Relaxed structures: F-43m InP(110) on I-43m Li3NbO4(110)

2 cells of InP(110) on 1 of Li3NbO4(110), with [1-12] along [1-1-1]; the film is strained by +0.4% and +0.4% in the plane and −0.2% along its normal. The learned potential PET-MAD placed the film on the substrate, for up to three pairs of terminations. DFT then relaxed up to 6 Å on each side of the interface, with the rest of the substrate held and the rest of the film rigid, and the same atoms of each slab alone.

The interface (22 In, 36 Li, 12 Nb, 48 O and 22 P atoms), relaxed in r2SCAN+rVV10:
140
Lattice="7.2394 0 0 -2.4131 6.8254 0 0 0 53.76" pbc="T T F"
O 5.405 5.027 6.571
O 2.942 6.767 6.573
Li 4.503 3.428 6.783
Li 1.738 5.383 6.789
Nb 4.22 5.96 7.589
O 3.055 4.314 7.808
Li 4.36 0.784 8.05
Li -0.711 4.368 8.048
O 0.556 0.782 8.102
O 5.417 2.509 8.079
O 0.564 5.94 8.081
Li 1.964 2.77 8.242
O 5.59 0.005 9.415
O 2.963 1.64 9.385
Nb 6.552 1.913 9.426
O 0.563 3.337 9.383
Li 4.121 3.368 9.43
Li 1.801 5.006 9.432
O -1.857 5.27 9.415
Nb -0.377 6.813 9.425
O 0.553 0.779 10.782
O 5.502 2.503 10.867
Li 1.899 2.685 10.874
O 3.07 4.341 10.855
O 0.528 6.02 10.868
Li 4.177 0.93 11.056
Li -0.517 4.251 11.057
Nb 4.149 5.869 11.074
Li 4.315 3.306 12.282
Li 1.679 5.17 12.282
O 5.393 5.163 12.295
O 3.07 6.805 12.295
O 2.979 1.75 12.446
O 0.657 3.392 12.446
Li 6.505 1.757 12.458
Li -0.512 6.719 12.458
Li 4.315 0.83 13.711
Nb 1.733 2.45 13.659
Li -0.655 4.345 13.711
O 0.657 0.929 13.868
O 5.36 2.591 13.903
O 0.657 5.917 13.903
Li 4.315 6.102 13.896
O 2.963 4.191 13.978
Li 6.584 1.549 15.326
O 2.963 1.856 15.326
O 0.762 3.413 15.326
Nb 4.455 3.413 15.326
O 5.36 5.055 15.326
Nb 1.733 5.338 15.326
Li -0.734 6.724 15.326
O 2.979 6.738 15.326
O 5.36 2.591 16.748
O 2.963 4.191 16.673
O 0.657 5.917 16.748
O 0.657 0.929 16.783
Li 4.315 6.102 16.755
Li 4.315 0.83 16.94
Li -0.655 4.345 16.94
Nb 1.733 2.45 16.992
O 2.979 1.75 18.206
Li 6.505 1.757 18.193
O 0.657 3.392 18.206
Li -0.512 6.719 18.193
Li 4.315 3.306 18.369
Li 1.679 5.17 18.369
O 5.393 5.163 18.357
O 3.07 6.805 18.357
Li 4.17 0.933 19.599
Li -0.516 4.244 19.613
Nb 4.156 5.873 19.575
O 5.507 2.494 19.792
Li 1.897 2.696 19.791
O 3.075 4.346 19.799
O 0.523 6.031 19.78
O 0.546 0.775 19.868
Nb 6.55 1.898 21.244
Li 4.13 3.345 21.222
Li 1.813 5.021 21.234
O -1.843 5.26 21.229
Nb -0.371 6.82 21.236
O 2.956 1.651 21.269
O 0.562 3.327 21.289
O 3.178 6.813 21.267
O 0.559 0.77 22.547
Li 1.956 2.748 22.465
O 5.403 2.484 22.574
Li -0.647 4.351 22.576
O 0.61 5.958 22.553
Li 4.336 0.798 22.668
O 3.062 4.338 22.819
Nb 4.239 5.911 23.03
Li 4.517 3.397 23.948
Li 1.688 5.368 23.945
O -1.773 5.023 23.97
O 3.035 6.708 24.243
P 0.274 6.107 26.071
P 5.051 2.661 26.211
In 5.041 0.168 26.418
In 0.013 3.709 26.718
In 1.62 0.021 28.275
P 1.578 2.581 28.346
In 3.968 3.472 28.34
P 4.031 6.017 28.304
In 5.225 0.041 30.393
P 5.198 2.6 30.41
In 0.366 3.458 30.439
P 0.393 6.017 30.396
In 1.593 0.039 32.483
P 1.598 2.596 32.483
In 4.006 3.452 32.483
P 4.011 6.009 32.483
In 5.212 0.039 34.56
P 5.218 2.596 34.559
In 0.386 3.452 34.56
P 0.392 6.009 34.559
In 1.593 0.039 36.636
P 1.598 2.596 36.636
In 4.006 3.452 36.636
P 4.011 6.009 36.636
In 5.212 0.039 38.713
P 5.218 2.596 38.713
In 0.386 3.452 38.713
P 0.392 6.009 38.713
In 1.593 0.039 40.79
P 1.598 2.596 40.789
In 4.006 3.452 40.79
P 4.011 6.009 40.789
In 5.195 0.054 42.83
In 0.369 3.467 42.83
P 5.192 2.616 42.885
P 0.366 6.029 42.885
P 1.591 2.601 44.925
P 4.005 6.014 44.925
In 1.581 0.05 45.016
In 3.994 3.462 45.016
In 4.869 0.282 46.571
In 0.043 3.695 46.571
P 5.073 2.7 47.223
P 0.247 6.112 47.223

The strained slab of F-43m InP(110) alone (22 In and 22 P atoms), relaxed in r2SCAN+rVV10:
44
Lattice="7.2394 0 0 -2.4131 6.8254 0 0 0 34.56" pbc="T T F"
P 5.067 2.713 6.68
P 0.241 6.126 6.68
In 4.866 0.295 7.341
In 0.04 3.708 7.341
In 1.588 0.055 8.889
In 4.002 3.467 8.889
P 1.594 2.61 8.995
P 4.007 6.022 8.994
P 5.191 2.625 11.027
P 0.365 6.038 11.027
In 5.195 0.064 11.079
In 0.368 3.477 11.079
In 1.591 0.051 13.127
P 1.597 2.608 13.127
In 4.004 3.464 13.127
P 4.01 6.021 13.127
In 5.211 0.051 15.204
P 5.216 2.608 15.203
In 0.384 3.464 15.204
P 0.39 6.021 15.203
In 1.591 0.051 17.28
P 1.597 2.608 17.28
In 4.004 3.464 17.28
P 4.01 6.021 17.28
In 5.211 0.051 19.357
P 5.216 2.608 19.356
In 0.384 3.464 19.357
P 0.39 6.021 19.356
In 1.591 0.051 21.433
P 1.597 2.608 21.433
In 4.004 3.464 21.433
P 4.01 6.021 21.433
In 5.194 0.066 23.473
P 5.19 2.628 23.529
In 0.367 3.478 23.473
P 0.364 6.041 23.529
P 1.59 2.613 25.569
P 4.003 6.026 25.569
In 1.58 0.061 25.66
In 3.993 3.474 25.66
In 4.867 0.294 27.215
In 0.041 3.707 27.215
P 5.072 2.711 27.867
P 0.245 6.124 27.867

The interface (22 In, 36 Li, 12 Nb, 48 O and 22 P atoms), relaxed in r2SCAN+rVV10:
140
Lattice="7.2394 0 0 -2.4131 6.8254 0 0 0 53.76" pbc="T T F"
O 3.216 6.815 6.614
O 5.431 4.888 6.661
Li 6.671 1.458 6.761
Li 4.472 3.32 6.875
Nb 4.211 5.742 7.708
Li 4.392 0.556 8.008
O 5.565 2.392 8.011
O 3.159 4.171 7.998
Li -0.544 4.406 8.034
O 0.609 0.812 8.114
O 0.627 5.96 8.168
Li 1.978 2.725 8.336
Li 1.823 4.974 9.438
O 2.998 1.633 9.483
Nb -0.649 1.885 9.522
O 0.575 3.329 9.459
Li 4.117 3.282 9.544
O -1.812 5.27 9.48
Nb -0.34 6.806 9.458
O 3.213 6.784 9.465
O 0.531 0.796 10.84
O 5.476 2.506 10.89
Li 1.913 2.681 10.946
O 3.077 4.331 10.938
O 0.527 6.028 10.944
Li 4.148 0.908 11.114
Li -0.5 4.287 11.099
Nb 4.143 5.862 11.137
Li 4.315 3.306 12.344
Li 1.679 5.17 12.344
O 5.393 5.163 12.357
O 3.07 6.805 12.357
O 2.979 1.75 12.508
Li 6.505 1.757 12.52
O 0.657 3.392 12.508
Li -0.512 6.719 12.52
Nb 1.733 2.45 13.721
Li 4.315 0.83 13.773
Li -0.655 4.345 13.773
O 0.657 0.929 13.93
O 5.36 2.591 13.965
O 2.963 4.191 14.04
O 0.657 5.917 13.965
Li 4.315 6.102 13.958
Li 6.584 1.549 15.388
O 2.963 1.856 15.388
O 0.762 3.413 15.388
Nb 4.455 3.413 15.388
O 5.36 5.055 15.388
Nb 1.733 5.338 15.388
Li -0.734 6.724 15.388
O 2.979 6.738 15.388
O 2.963 4.191 16.735
O 0.657 0.929 16.845
O 5.36 2.591 16.81
O 0.657 5.917 16.81
Li 4.315 6.102 16.817
Li 4.315 0.83 17.002
Li -0.655 4.345 17.002
Nb 1.733 2.45 17.055
O 2.979 1.75 18.268
Li 6.505 1.757 18.255
O 0.657 3.392 18.268
Li -0.512 6.719 18.255
Li 4.315 3.306 18.431
Li 1.679 5.17 18.431
O 5.393 5.163 18.418
O 3.07 6.805 18.418
Nb 4.146 5.865 19.635
Li 4.152 0.915 19.676
Li -0.503 4.274 19.68
Li 1.931 2.687 19.848
O 3.081 4.335 19.847
O 0.518 6.033 19.842
O 0.529 0.791 19.933
O 5.489 2.502 19.88
O 2.987 1.635 21.328
Nb -0.637 1.908 21.269
O 0.594 3.335 21.312
Li 4.145 3.286 21.278
Li 1.775 4.987 21.305
O -1.833 5.269 21.314
Nb -0.365 6.808 21.327
O 3.194 6.789 21.306
Li 1.963 2.725 22.52
O 0.6 5.952 22.605
Li 4.322 0.654 22.711
O 0.575 0.819 22.654
O 5.543 2.468 22.723
O 3.171 4.183 22.799
Li -0.535 4.404 22.827
Nb 4.138 5.785 23.026
Li 4.531 3.334 24.032
O 5.527 0.008 24.05
Li 6.604 1.511 24.106
O 5.386 5.04 24.241
P 1.098 5.638 25.987
P 5.8 2.413 26.222
In -1.276 4.941 26.382
In 3.657 1.188 26.684
In 2.104 4.941 28.219
In -0.293 1.539 28.318
P 2.117 2.375 28.301
P 4.51 5.825 28.271
In 3.337 1.519 30.402
P 5.734 2.409 30.387
In -1.503 4.97 30.355
P 0.927 5.784 30.352
In -0.294 1.538 32.449
P 2.115 2.396 32.448
In 2.119 4.951 32.449
P 4.528 5.809 32.448
In 3.326 1.538 34.525
P 5.735 2.396 34.525
In -1.5 4.951 34.525
P 0.908 5.809 34.525
In -0.294 1.538 36.602
P 2.115 2.396 36.602
In 2.119 4.951 36.602
P 4.528 5.809 36.602
In 3.326 1.538 38.679
P 5.735 2.396 38.678
In -1.5 4.951 38.679
P 0.908 5.809 38.678
In -0.294 1.538 40.755
P 2.115 2.396 40.755
In 2.119 4.951 40.755
P 4.528 5.809 40.755
In 3.345 1.527 42.795
In -1.481 4.94 42.795
P 5.762 2.378 42.85
P 0.936 5.791 42.85
P 2.122 2.391 44.891
P 4.535 5.804 44.891
In -0.28 1.531 44.982
In 2.133 4.944 44.982
In 3.669 1.296 46.536
In -1.157 4.708 46.536
P 5.88 2.294 47.189
P 1.054 5.707 47.189
